Relaxed point defects in Ba2SbBi3O12 (P-31m)

Each is one defect in a periodic cell, named by the atoms that it adds and removes. Nearby atoms may have rearranged, and its site needn't be the most stable one. Unless it was free, the lattice is the bulk crystal's, which may come from another functional.

O in place of one Ba atom (Ba7Bi12O49Sb4, charge +2), loosely relaxed in r2SCAN+rVV10:
72
Lattice="11.046 0 0 5.523 9.5661 0 0 0 11.4581" pbc="T T T"
Ba 5.6 0.002 0.008
Ba 8.331 4.717 0.025
Ba 13.787 4.916 0.064
O 4.797 8.236 0.338
O 4.277 7.41 1.414
O 2.04 0.075 1.526
O 7.736 0.006 1.611
O 9.996 2.055 1.588
O 7.187 6.516 1.609
O 4.563 1.789 1.678
O 7.163 2.973 1.705
O 12.815 3.198 1.697
O 10.337 5.021 1.735
O 10.025 7.828 1.691
O 4.843 4.566 1.759
O 12.588 6.67 1.754
Bi 2.727 1.649 2.733
Bi 8.178 8.035 2.705
Bi 8.372 1.625 2.825
Bi 11.043 3.364 2.848
Sb 5.565 3.037 2.867
Bi 5.568 6.159 2.891
Sb 10.945 6.521 2.889
Bi 13.682 8.015 2.938
O 14.789 6.503 3.889
O 6.576 1.706 3.953
O 3.984 2.798 4.029
O 9.293 6.734 3.958
O 6.459 7.692 3.963
O 11.916 7.855 4.046
O 14.597 9.539 4.019
O 3.102 0.027 4.063
O 12.196 2.11 4.09
O 9.376 2.952 4.119
O 6.202 4.547 4.053
O 11.563 5.033 4.07
Ba 0.256 0.155 5.618
Ba 2.723 4.506 5.578
Ba 8.425 4.92 5.618
Ba 5.176 0.142 5.662
O 2.394 0.041 7.298
O 9.879 1.821 7.34
O 12.65 6.31 7.341
O 7.295 6.722 7.298
O 4.452 2.156 7.389
O 12.646 2.844 7.353
O 6.978 3.335 7.351
O 10.169 7.589 7.394
O 15.521 7.903 7.408
O 7.482 0.067 7.542
O 10.274 4.728 7.554
O 4.602 4.994 7.637
Bi 8.084 1.918 8.342
Bi 13.665 7.812 8.258
Bi 2.802 1.643 8.641
Sb 5.376 3.4 8.608
Sb 11.013 6.24 8.579
Bi 5.686 6.518 8.584
Bi 8.452 8.018 8.571
Bi 11.041 3.104 8.681
O 6.434 1.976 9.607
O 12.123 7.631 9.623
O 3.671 0.055 9.699
O 6.173 4.821 9.748
O 1.085 1.77 9.84
O 9.252 2.827 9.8
O 3.835 3.111 9.795
O 11.718 4.818 9.757
O 9.466 6.579 9.759
O 6.706 7.858 9.759
O 14.919 6.982 9.937
O 14.931 8.318 10.872

O in place of one Ba atom (Ba7Bi12O49Sb4, charge -2), loosely relaxed in r2SCAN+rVV10:
72
Lattice="11.046 0 0 5.523 9.5661 0 0 0 11.4581" pbc="T T T"
Ba 8.287 4.728 0.009
Ba 13.815 4.819 0.007
O 2.215 0.001 1.587
O 9.927 1.978 1.634
O 4.408 7.585 1.626
O 4.595 1.824 1.74
O 12.809 3.079 1.714
O 4.846 4.629 1.75
O 7.293 6.483 1.709
O 10.12 7.736 1.732
O 7.153 3.014 1.76
O 10.365 4.932 1.752
O 12.679 6.54 1.758
O 13.052 9.564 1.764
Bi 2.781 1.601 2.817
Bi 8.306 7.965 2.81
Bi 8.286 1.613 2.888
Sb 5.531 3.151 2.902
Bi 11.038 3.253 2.864
Bi 5.521 6.312 2.857
Sb 11.055 6.41 2.898
Bi 13.813 7.948 2.879
O 3.9 2.95 4.027
O 6.163 4.668 4.042
O 11.68 4.897 4.047
O 9.428 6.624 4.025
O 12.046 7.712 4.044
O 6.52 1.852 4.054
O 12.125 1.884 4.061
O 9.352 2.961 4.139
O 3.833 6.602 4.132
O 6.603 7.686 4.051
O 8.861 9.565 4.099
O 14.496 9.562 4.079
Ba 2.772 4.726 5.709
Ba 8.299 4.848 5.71
Ba 5.616 9.558 5.713
Ba 10.968 9.557 5.721
O 1.715 2.906 7.331
O 7.215 6.662 7.324
O 2.215 0 7.379
O 7.565 0.002 7.37
O 10.021 1.786 7.402
O 4.545 1.925 7.407
O 7.145 3.069 7.409
O 4.871 4.754 7.419
O 10.4 4.797 7.419
O 12.65 6.5 7.4
O 10.045 7.619 7.394
O 15.52 7.765 7.39
Bi 8.222 1.666 8.545
Sb 11.018 6.312 8.549
Bi 13.726 7.898 8.539
Bi 2.819 1.616 8.613
Sb 5.507 3.249 8.552
Bi 11.091 3.167 8.607
Bi 5.548 6.394 8.603
Bi 8.328 7.943 8.61
O 6.429 1.918 9.707
O 9.323 3.041 9.741
O 3.888 3.086 9.7
O 6.212 4.71 9.705
O 11.74 4.862 9.704
O 3.778 6.521 9.734
O 9.393 6.463 9.69
O 11.926 7.661 9.692
O 9.114 9.558 9.722
O 1.16 1.905 9.85
O 6.66 7.671 9.838
O 14.042 9.556 10.119
O 15.12 9.537 10.885
Ba 5.588 0.005 11.446

O in place of one Ba atom (Ba7Bi12O49Sb4, charge -4), loosely relaxed in r2SCAN+rVV10:
72
Lattice="11.046 0 0 5.523 9.5661 0 0 0 11.4581" pbc="T T T"
Ba 3.001 5.013 0.025
O 10.419 0.465 0.785
O 9.827 1.576 1.213
O 15.245 7.282 1.579
O 2.205 0.221 1.663
O 2.14 3.268 1.715
O 5.119 4.6 1.694
O 10.057 5.052 1.719
O 7.187 6.708 1.682
O 4.834 1.793 1.832
O 7.381 2.991 1.795
O 12.47 6.437 1.756
O 10.012 7.879 1.789
O 12.982 9.362 1.812
Bi 11.124 3.259 2.664
Bi 8.358 1.402 2.919
Bi 2.976 1.772 2.872
Sb 5.774 3.178 2.92
Bi 5.509 6.316 2.903
Sb 10.813 6.418 2.885
Bi 13.683 7.723 2.918
Bi 8.19 8.139 2.852
O 6.42 4.742 4.004
O 11.403 4.925 4.045
O 6.399 7.901 4.002
O 6.665 1.848 4.115
O 4.175 3.069 4.077
O 3.744 6.325 4.1
O 9.213 6.71 4.054
O 11.9 7.641 4.061
O 14.491 9.261 4.103
O 3.354 0.094 4.155
O 1.401 2.191 4.174
O 9.571 2.542 4.205
Ba 11.135 0.366 5.645
Ba 13.553 4.535 5.644
Ba 8.573 4.579 5.629
Ba 5.465 0.008 5.699
O 7.582 0.09 7.308
O 4.731 4.729 7.341
O 7.347 6.462 7.261
O 15.62 7.924 7.324
O 4.459 1.877 7.4
O 9.859 1.954 7.419
O 1.581 2.72 7.357
O 7.058 3.088 7.414
O 10.567 4.812 7.428
O 12.793 6.556 7.382
O 10.194 7.614 7.396
O 7.734 9.448 7.353
Bi 5.56 6.384 8.415
Sb 5.387 3.239 8.505
Bi 8.415 7.824 8.532
Bi 13.83 8.056 8.497
Bi 2.748 1.501 8.646
Bi 8.137 1.699 8.616
Sb 11.191 6.318 8.559
Bi 11.044 3.166 8.725
O 3.849 6.651 9.626
O 6.324 1.926 9.693
O 3.772 3.065 9.667
O 6.04 4.706 9.656
O 11.896 4.848 9.719
O 9.541 6.422 9.679
O 12.079 7.674 9.684
O 9.116 9.459 9.72
O 8.672 0.081 9.827
O 9.213 3.116 9.796
O 6.749 7.505 9.752
O 1.049 1.757 9.868
Ba 11.148 9.525 11.445
Ba 8.058 4.91 11.451

O in place of one Ba atom (Ba7Bi12O49Sb4, charge +1, atomic moments summing to 0.8 μB), loosely relaxed in r2SCAN+rVV10:
72
Lattice="11.046 0 0 5.523 9.5661 0 0 0 11.4581" pbc="T T T"
Ba 5.597 0.107 0.003
Ba 13.783 4.898 0.048
O 4.926 8.173 0.399
O 2.022 0.102 1.518
O 4.303 7.375 1.456
O 9.937 2.096 1.572
O 7.221 6.482 1.618
O 13.24 9.56 1.626
O 4.511 1.786 1.732
O 7.097 2.94 1.703
O 12.77 3.211 1.721
O 10.309 5.054 1.728
O 10.048 7.872 1.682
O 4.82 4.549 1.783
O 12.608 6.642 1.77
Bi 8.18 8.052 2.671
Bi 8.33 1.63 2.829
Bi 2.678 1.668 2.775
Bi 10.983 3.391 2.85
Sb 5.525 3.032 2.912
Bi 5.576 6.144 2.886
Sb 10.948 6.543 2.876
Bi 13.709 7.999 2.933
O 3.769 6.515 3.919
O 6.468 7.691 3.937
O 6.538 1.691 3.976
O 9.305 6.79 3.952
O 11.943 7.847 4.048
O 14.618 9.552 3.989
O 3.053 0.034 4.062
O 12.104 2.097 4.085
O 3.923 2.846 4.066
O 9.307 2.989 4.1
O 6.21 4.54 4.069
O 11.524 5.048 4.076
Ba 2.682 4.634 5.646
Ba 8.463 4.973 5.627
Ba 0.255 0.088 5.655
Ba 5.136 0.093 5.668
O 9.904 1.882 7.218
O 7.408 0.205 7.282
O 1.654 2.824 7.325
O 6.965 3.422 7.315
O 7.28 6.703 7.301
O 7.933 9.564 7.298
O 4.476 2.115 7.398
O 10.181 7.578 7.408
O 15.555 7.863 7.436
O 10.409 4.757 7.476
O 12.732 6.457 7.459
O 4.583 4.963 7.65
Bi 8.073 1.944 8.192
Bi 13.646 8.05 8.408
Bi 2.812 1.604 8.628
Bi 11.063 3.096 8.612
Sb 5.377 3.394 8.6
Sb 11.079 6.251 8.602
Bi 5.658 6.509 8.595
Bi 8.462 7.962 8.578
O 6.476 1.976 9.553
O 3.669 0.017 9.703
O 9.243 2.831 9.679
O 9.449 6.465 9.708
O 1.058 1.717 9.777
O 3.847 3.059 9.805
O 6.167 4.802 9.755
O 11.731 4.766 9.752
O 12.014 7.611 9.776
O 6.751 7.802 9.784
O 4.01 6.875 10.114
O 15.077 8.19 10.841
Ba 8.323 4.65 11.45

O in place of one Ba atom (Ba7Bi12O49Sb4, charge -1, atomic moments summing to 0.8 μB), loosely relaxed in r2SCAN+rVV10:
72
Lattice="11.046 0 0 5.523 9.5661 0 0 0 11.4581" pbc="T T T"
Ba 5.497 0.003 0.034
Ba 2.77 4.779 0.04
Ba 8.289 4.775 0.04
O 2.23 0.001 1.597
O 9.929 1.965 1.618
O 4.406 7.594 1.612
O 4.572 1.845 1.735
O 7.14 3.022 1.74
O 12.798 3.064 1.73
O 7.281 6.497 1.728
O 12.667 6.53 1.742
O 10.097 7.715 1.728
O 13.093 9.563 1.682
O 4.839 4.644 1.751
O 10.357 4.917 1.754
Bi 2.777 1.596 2.841
Bi 13.799 7.946 2.849
Bi 8.303 7.969 2.836
Bi 8.274 1.615 2.853
Sb 5.523 3.161 2.892
Bi 11.026 3.242 2.867
Bi 5.507 6.321 2.864
Sb 11.046 6.401 2.89
O 6.51 1.84 4.02
O 3.902 2.948 4.035
O 6.15 4.67 4.045
O 11.665 4.894 4.049
O 9.429 6.624 4.035
O 12.035 7.722 4.016
O 3.347 -0.001 4.125
O 12.12 1.885 4.08
O 9.341 2.939 4.133
O 14.868 6.624 4.129
O 6.596 7.684 4.073
O 14.446 9.563 4.064
Ba 2.767 4.714 5.674
Ba 8.295 4.855 5.674
Ba 5.578 9.562 5.685
Ba 11.01 9.559 5.709
O 7.209 6.64 7.346
O 2.151 -0.001 7.398
O 9.998 1.806 7.424
O 4.53 1.898 7.419
O 1.696 2.923 7.351
O 7.111 3.053 7.375
O 12.627 6.513 7.372
O 10.039 7.653 7.41
O 15.507 7.746 7.415
O 7.638 0 7.498
O 4.831 4.735 7.46
O 10.357 4.82 7.461
Bi 8.232 1.732 8.533
Bi 13.746 7.831 8.533
Bi 2.792 1.61 8.615
Sb 5.491 3.213 8.56
Bi 11.088 3.213 8.634
Bi 5.556 6.348 8.629
Sb 11.007 6.349 8.558
Bi 8.307 7.95 8.612
O 6.481 1.856 9.678
O 3.907 3.028 9.736
O 6.222 4.657 9.714
O 11.746 4.911 9.716
O 9.421 6.53 9.731
O 11.99 7.714 9.672
O 9.07 9.561 9.731
O 9.299 3.044 9.757
O 3.767 6.516 9.753
O 1.13 1.921 9.861
O 6.64 7.647 9.853
O 14.346 9.562 9.915
O 15.364 9.549 10.759

O in place of one Ba atom (Ba7Bi12O49Sb4, charge -3, atomic moments summing to 0.8 μB), loosely relaxed in r2SCAN+rVV10:
72
Lattice="11.046 0 0 5.523 9.5661 0 0 0 11.4581" pbc="T T T"
Ba 3.019 5.007 0.025
Ba 11.124 9.539 0.001
O 10.293 0.338 0.638
O 9.751 1.426 1.021
O 4.21 7.274 1.581
O 2.134 0.255 1.738
O 5.168 4.595 1.68
O 10.053 5.068 1.697
O 12.469 6.44 1.743
O 7.203 6.737 1.689
O 7.396 2.944 1.788
O 2.169 3.315 1.77
O 10.012 7.923 1.831
O 12.981 9.352 1.822
O 4.814 1.778 1.865
Bi 11.127 3.259 2.62
Bi 8.359 1.374 2.934
Bi 2.963 1.795 2.924
Sb 5.78 3.165 2.922
Bi 5.529 6.31 2.902
Sb 10.809 6.418 2.873
Bi 13.687 7.701 2.918
Bi 8.185 8.16 2.889
O 6.45 4.732 3.987
O 11.368 4.883 4.003
O 6.396 7.884 4.026
O 6.684 1.846 4.122
O 4.195 3.077 4.105
O 3.759 6.301 4.087
O 9.222 6.714 4.061
O 11.926 7.586 4.085
O 14.515 9.238 4.094
O 3.333 0.108 4.205
O 1.375 2.237 4.191
O 9.586 2.511 4.188
Ba 11.134 0.375 5.638
Ba 8.59 4.572 5.62
Ba 13.527 4.556 5.629
Ba 11.01 9.557 5.699
O 7.62 0.092 7.297
O 4.742 4.702 7.333
O 7.35 6.461 7.264
O 4.572 7.891 7.297
O 4.461 1.843 7.425
O 9.889 1.992 7.409
O 1.606 2.771 7.379
O 7.073 3.063 7.406
O 10.555 4.85 7.446
O 12.766 6.592 7.377
O 10.162 7.656 7.423
O 7.681 9.473 7.393
Bi 5.556 6.361 8.396
Sb 5.403 3.215 8.505
Bi 8.381 7.841 8.548
Bi 13.848 8.054 8.486
Bi 8.176 1.699 8.604
Sb 11.176 6.365 8.578
Bi 2.736 1.518 8.661
Bi 11.054 3.208 8.721
O 6.047 4.698 9.643
O 3.845 6.631 9.602
O 6.375 1.915 9.691
O 3.799 3.039 9.689
O 11.881 4.883 9.729
O 9.528 6.469 9.701
O 6.716 7.493 9.746
O 12.097 7.721 9.681
O 9.065 9.474 9.747
O 8.76 0.082 9.789
O 9.233 3.127 9.796
O 12.091 1.814 9.884
Ba 8.041 4.917 11.454

O in place of one Bi atom (Ba8Bi11O49Sb4, charge +1, atomic moments summing to 1.7 μB), loosely relaxed in r2SCAN+rVV10:
72
Lattice="11.046 0 0 5.523 9.5661 0 0 0 11.4581" pbc="T T T"
Ba 8.353 4.782 0.006
O 1.99 0.07 1.282
O 4.67 1.822 1.434
O 7.826 0.033 1.629
O 10.019 2.094 1.553
O 12.829 3.252 1.568
O 4.827 4.534 1.696
O 4.317 7.454 1.674
O 7.247 3.081 1.779
O 12.42 6.789 1.856
O 10.249 5.125 1.985
O 7.255 6.635 2.006
O 10.126 8.337 2.285
Bi 2.76 1.532 2.352
Sb 5.543 2.975 2.779
Bi 11.153 3.348 2.836
Bi 8.405 1.662 2.855
Bi 5.295 6.109 2.945
Bi 13.738 8.009 2.986
O 7.693 7.429 3.066
O 9.652 9.159 3.217
Sb 11.006 6.475 3.259
O 1.2 1.803 3.827
O 6.575 1.702 3.924
O 3.914 2.55 3.855
O 9.14 0.016 4.006
O 6.659 7.532 4.001
O 9.513 2.92 4.137
O 5.986 4.489 4.083
O 11.855 4.893 4.104
O 14.771 6.561 4.198
O 12.105 7.795 4.286
O 9.506 6.64 4.412
Ba 2.892 4.434 5.741
Ba 8.251 4.727 5.736
Ba 5.239 0.087 5.762
Ba 11.162 0.26 5.763
O 12.569 2.761 7.31
O 7.902 9.556 7.307
O 12.964 9.557 7.323
O 9.775 1.861 7.356
O 4.428 2.101 7.405
O 7.325 6.649 7.386
O 15.588 7.883 7.365
O 7.028 3.099 7.476
O 10.344 4.811 7.465
O 4.85 4.862 7.481
O 12.788 6.358 7.456
O 10.237 7.666 7.486
Bi 13.772 7.949 8.45
Bi 2.759 1.633 8.636
Bi 8.053 1.627 8.561
Bi 10.932 3.125 8.608
Sb 5.413 3.335 8.643
Sb 11.118 6.257 8.579
Bi 5.604 6.48 8.592
Bi 8.467 7.966 8.602
O 12.005 1.686 9.745
O 6.307 1.923 9.732
O 3.722 3.195 9.707
O 12.141 7.501 9.747
O 8.625 0.016 9.778
O 3.587 0.056 9.755
O 9.215 2.904 9.814
O 11.678 4.734 9.756
O 6.152 4.792 9.787
O 9.51 6.54 9.767
O 14.989 6.858 9.818
O 6.738 7.784 9.82
Ba 13.766 5.134 11.413
Ba 11.246 9.435 11.358
Ba 16.312 9.47 11.434

O in place of one Bi atom (Ba8Bi11O49Sb4, charge +3, atomic moments summing to 1.7 μB), loosely relaxed in r2SCAN+rVV10:
72
Lattice="11.046 0 0 5.523 9.5661 0 0 0 11.4581" pbc="T T T"
O 12.789 3.215 1.398
O 7.779 0.002 1.64
O 10.062 1.903 1.57
O 8.312 9.414 1.587
O 4.803 1.775 1.666
O 4.288 7.419 1.675
O 9.864 7.789 1.698
O 4.841 4.484 1.808
O 12.432 6.681 1.778
O 7.348 3.055 1.852
O 10.179 5.014 1.894
O 7.167 6.73 2.092
O 9.296 8.824 2.384
Bi 2.902 1.921 2.458
Bi 11.082 3.295 2.734
Bi 8.434 1.558 2.906
Sb 5.721 3.071 2.948
Bi 13.678 7.952 2.944
Bi 5.234 6.126 3.017
Sb 10.982 6.383 3.101
O 7.62 7.363 3.251
O 1.264 1.715 3.684
O 4.021 2.74 4.007
O 11.853 4.818 3.97
O 14.633 9.471 4.031
O 6.657 1.746 4.063
O 6.151 4.613 4.14
O 6.539 7.595 4.094
O 11.918 7.847 4.081
O 9.605 2.802 4.151
O 14.637 6.497 4.188
O 9.52 6.642 4.309
Ba 5.235 0.086 5.807
Ba 11.135 0.327 5.835
Ba 8.372 4.7 5.811
Ba 2.745 4.524 5.881
O 12.53 2.697 7.336
O 7.914 9.534 7.325
O 7.412 0.088 7.351
O 9.746 1.951 7.384
O 4.408 2.105 7.433
O 7.332 6.631 7.398
O 15.583 7.954 7.36
O 6.986 3.2 7.505
O 10.465 4.824 7.463
O 4.758 4.909 7.51
O 12.81 6.465 7.462
O 10.252 7.673 7.501
Bi 13.772 8.056 8.457
Bi 8.031 1.736 8.583
Sb 11.159 6.281 8.606
Bi 5.588 6.525 8.567
Bi 8.481 7.946 8.619
Bi 2.741 1.604 8.661
Bi 10.945 3.147 8.68
Sb 5.352 3.381 8.653
O 3.681 3.17 9.739
O 3.552 0.04 9.816
O 8.573 0.116 9.815
O 11.99 1.666 9.797
O 6.299 2.027 9.767
O 11.763 4.759 9.764
O 6.013 4.852 9.825
O 9.533 6.513 9.763
O 15.032 7.035 9.843
O 12.175 7.526 9.775
O 6.765 7.755 9.846
O 9.202 2.997 9.851
Ba 13.878 5.205 11.324
Ba 16.238 9.382 11.33
Ba 11.322 9.512 11.269
Ba 8.192 4.888 11.424

O in place of one Bi atom (Ba8Bi11O49Sb4, charge -1), loosely relaxed in r2SCAN+rVV10:
72
Lattice="11.046 0 0 5.523 9.5661 0 0 0 11.4581" pbc="T T T"
Ba 2.772 4.701 0.149
Ba 8.239 4.937 0.082
Ba 5.681 9.506 0.082
Ba 10.912 9.557 0.055
O 7.276 7.182 1.413
O 9.67 7.389 1.389
O 8.232 9.285 1.383
O 1.737 2.484 1.559
O 10.476 4.624 1.592
O 5.176 4.948 1.618
O 12.338 6.641 1.555
O 15.332 7.735 1.615
O 7.459 0.037 1.689
O 4.651 2.061 1.657
O 9.983 1.619 1.762
O 7.288 3.114 1.795
O 8.359 7.958 1.976
Bi 11.132 3.037 2.845
Sb 5.593 3.378 2.837
Bi 13.564 7.891 2.797
Bi 8.211 1.58 2.931
Sb 10.84 6.193 2.851
Bi 3.007 1.529 2.98
Bi 5.516 6.575 2.978
O 3.884 3.268 3.848
O 11.863 4.756 3.825
O 9.268 6.121 3.836
O 14.651 6.493 3.928
O 11.798 7.59 3.928
O 6.19 4.848 4.035
O 3.742 0.095 4.094
O 1.225 1.834 4.141
O 6.474 2.042 4.057
O 6.32 7.994 4.075
O 9.474 2.756 4.168
O 14.109 9.456 4.162
Ba 10.904 0.113 5.728
Ba 8.305 4.721 5.691
Ba 13.763 4.776 5.727
Ba 11.204 9.533 5.707
O 12.711 2.97 7.412
O 7.241 6.523 7.403
O 4.477 7.685 7.442
O 7.557 9.552 7.418
O 7.736 0.027 7.459
O 4.533 1.802 7.487
O 9.946 1.952 7.485
O 7.133 2.97 7.521
O 4.824 4.629 7.485
O 10.41 4.934 7.49
O 12.702 6.618 7.48
O 10.096 7.759 7.47
Bi 2.74 1.602 8.596
Sb 5.494 3.13 8.633
Bi 5.52 6.271 8.618
Sb 11.075 6.442 8.617
Bi 8.295 7.931 8.564
Bi 8.261 1.64 8.722
Bi 11.035 3.301 8.681
Bi 13.824 7.969 8.68
O 9.438 6.582 9.742
O 6.447 1.805 9.802
O 3.853 2.99 9.765
O 6.176 4.624 9.773
O 11.778 4.954 9.772
O 6.615 7.611 9.832
O 12.015 7.785 9.76
O 8.844 9.552 9.821
O 8.99 0.015 9.891
O 12.103 1.912 9.864
O 9.307 3.06 9.904
O 3.805 6.541 9.857

O in place of one Bi atom (Ba8Bi11O49Sb4, charge -3), loosely relaxed in r2SCAN+rVV10:
72
Lattice="11.046 0 0 5.523 9.5661 0 0 0 11.4581" pbc="T T T"
Ba 0.128 0.119 0.117
Ba 10.802 9.495 0.136
Ba 2.622 4.448 0.16
Ba 8.592 5.129 0.334
O 10.466 7.156 0.997
O 11.026 4.472 1.347
O 7.052 7.154 1.434
O 7.999 9.3 1.481
O 1.631 2.323 1.617
O 7.448 0.062 1.724
O 9.832 1.779 1.74
O 4.508 2.016 1.685
O 7.132 3.221 1.814
O 4.89 4.978 1.764
O 12.992 6.391 1.78
O 8.147 7.933 1.956
O 15.544 8.1 1.959
Sb 11.075 6.183 2.513
Sb 5.402 3.37 2.847
Bi 8.093 1.694 2.932
Bi 11.084 3.058 2.913
Bi 13.667 7.99 2.907
Bi 2.876 1.374 3.029
O 9.33 5.721 3.14
Bi 5.595 6.595 3.075
O 11.769 7.588 3.808
O 3.704 3.174 3.879
O 11.838 4.773 3.867
O 6.298 1.982 3.998
O 6.035 4.746 4.118
O 1.043 1.695 4.161
O 9.345 2.872 4.175
O 14.831 6.828 4.238
O 3.631 0.062 4.29
O 8.464 0.052 4.261
O 6.672 7.532 4.484
Ba 8.339 5.214 5.409
Ba 13.841 4.867 5.684
Ba 16.371 9.425 5.685
Ba 11.258 9.517 5.667
O 1.977 0.048 7.403
O 7.773 0.022 7.447
O 12.782 3.061 7.383
O 10.367 4.936 7.397
O 7.138 6.565 7.436
O 12.636 6.667 7.417
O 9.971 7.731 7.351
O 4.6 1.807 7.467
O 10.055 1.831 7.503
O 7.206 3.013 7.51
O 4.417 7.613 7.501
O 4.817 4.627 7.556
Bi 2.787 1.647 8.543
Sb 10.994 6.467 8.529
Bi 8.211 7.973 8.545
Sb 5.573 3.132 8.642
Bi 11.051 3.325 8.597
Bi 8.309 1.641 8.699
Bi 5.478 6.258 8.736
Bi 13.767 7.955 8.708
O 9.355 6.586 9.647
O 11.725 5.006 9.683
O 11.9 7.844 9.667
O 3.32 0.006 9.769
O 6.493 1.766 9.773
O 12.189 2.031 9.845
O 3.931 2.951 9.763
O 6.24 4.624 9.821
O 6.537 7.718 9.843
O 8.977 -0.001 9.897
O 9.365 3.062 9.873
O 14.756 6.504 9.91

O in place of one Bi atom (Ba8Bi11O49Sb4, charge +2, atomic moments summing to 0.9 μB), loosely relaxed in r2SCAN+rVV10:
72
Lattice="11.046 0 0 5.523 9.5661 0 0 0 11.4581" pbc="T T T"
O 12.744 3.228 1.41
O 10.045 2.07 1.55
O 7.91 0.044 1.573
O 4.728 1.741 1.616
O 4.325 7.397 1.626
O 7.272 3.048 1.82
O 4.72 4.414 1.814
O 12.454 6.756 1.779
O 10.087 8.077 1.944
O 8.151 9.335 1.935
O 10.148 5.147 1.959
O 7.172 6.5 1.989
Bi 2.814 1.848 2.446
Bi 11.071 3.425 2.782
O 9.174 8.806 2.775
Bi 8.446 1.623 2.88
Sb 5.641 2.982 2.914
Bi 13.754 7.997 2.912
Bi 5.237 6.06 2.957
Sb 10.983 6.55 3.13
O 7.72 7.028 3.175
O 1.191 1.858 3.756
O 14.747 9.538 3.95
O 6.634 1.659 3.993
O 3.979 2.602 4.006
O 11.895 4.944 3.961
O 6.657 7.428 4
O 9.525 2.928 4.138
O 6.074 4.514 4.12
O 12.089 7.895 4.142
O 14.724 6.559 4.183
O 9.691 6.767 4.513
Ba 5.158 0.007 5.721
Ba 8.325 4.847 5.739
Ba 11.184 0.253 5.786
Ba 2.789 4.53 5.808
O 7.372 0.047 7.315
O 12.57 2.736 7.318
O 7.928 9.555 7.331
O 9.792 1.853 7.361
O 4.452 2.1 7.413
O 7.301 6.699 7.401
O 15.547 7.931 7.351
O 7.042 3.217 7.477
O 10.386 4.805 7.472
O 4.794 4.915 7.488
O 12.765 6.412 7.459
O 10.217 7.672 7.526
Bi 13.728 8.018 8.437
Bi 8.035 1.692 8.518
Bi 2.78 1.633 8.644
Bi 10.948 3.116 8.63
Sb 5.399 3.388 8.623
Sb 11.11 6.261 8.607
Bi 5.572 6.538 8.584
Bi 8.457 7.975 8.654
O 6.323 2.017 9.729
O 3.717 3.207 9.707
O 3.557 0.065 9.829
O 8.557 0.078 9.772
O 0.978 1.676 9.77
O 9.23 2.898 9.818
O 11.702 4.736 9.763
O 6.072 4.858 9.8
O 9.488 6.511 9.777
O 14.987 6.991 9.828
O 12.138 7.503 9.767
O 6.712 7.822 9.845
Ba 13.816 5.195 11.345
Ba 11.326 9.488 11.323
Ba 16.187 9.465 11.349
Ba 8.285 4.768 11.419

O in place of one Bi atom (Ba8Bi11O49Sb4, charge -2, atomic moments summing to 0.9 μB), loosely relaxed in r2SCAN+rVV10:
72
Lattice="11.046 0 0 5.523 9.5661 0 0 0 11.4581" pbc="T T T"
Ba 5.323 0.022 0.089
Ba 0.126 0.098 0.09
Ba 2.632 4.468 0.141
Ba 8.505 5.03 0.267
O 10.284 7.198 1.108
O 10.944 4.498 1.386
O 7.116 7.183 1.404
O 8.042 9.299 1.456
O 1.651 2.336 1.615
O 7.453 0.055 1.709
O 4.525 2.03 1.684
O 4.942 4.982 1.737
O 12.835 6.468 1.673
O 9.858 1.741 1.752
O 7.15 3.188 1.803
O 8.199 7.951 1.928
O 15.525 8.014 1.878
Sb 11.039 6.157 2.6
Sb 5.435 3.371 2.847
Bi 8.111 1.671 2.937
Bi 11.095 3.033 2.91
Bi 13.659 7.976 2.87
Bi 2.903 1.407 3.031
Bi 5.591 6.583 3.05
O 9.28 5.822 3.221
O 11.783 7.578 3.821
O 3.732 3.2 3.873
O 11.824 4.758 3.883
O 6.321 1.984 4.006
O 6.067 4.76 4.099
O 8.502 0.019 4.234
O 3.658 0.053 4.236
O 1.077 1.706 4.168
O 9.354 2.881 4.159
O 14.794 6.753 4.154
O 6.64 7.589 4.409
Ba 8.321 5.142 5.483
Ba 13.836 4.864 5.717
Ba 16.393 9.446 5.714
Ba 11.248 9.512 5.686
O 1.996 0.051 7.413
O 12.783 3.06 7.401
O 10.366 4.929 7.423
O 7.139 6.585 7.428
O 12.632 6.657 7.444
O 9.978 7.729 7.378
O 7.766 0.015 7.45
O 4.602 1.812 7.471
O 10.061 1.833 7.506
O 7.214 3.015 7.505
O 4.828 4.632 7.548
O 4.405 7.61 7.493
Bi 2.795 1.65 8.558
Sb 5.578 3.139 8.635
Bi 11.055 3.318 8.616
Sb 10.99 6.46 8.555
Bi 8.217 7.974 8.561
Bi 8.314 1.636 8.69
Bi 5.479 6.265 8.726
Bi 13.765 7.952 8.716
O 11.712 5 9.717
O 9.351 6.582 9.675
O 11.903 7.83 9.701
O 3.322 0.007 9.788
O 6.504 1.782 9.771
O 3.946 2.954 9.773
O 6.251 4.632 9.811
O 6.537 7.714 9.845
O 12.199 2.035 9.865
O 9.363 3.046 9.882
O 14.762 6.501 9.91
O 14.49 9.564 9.901
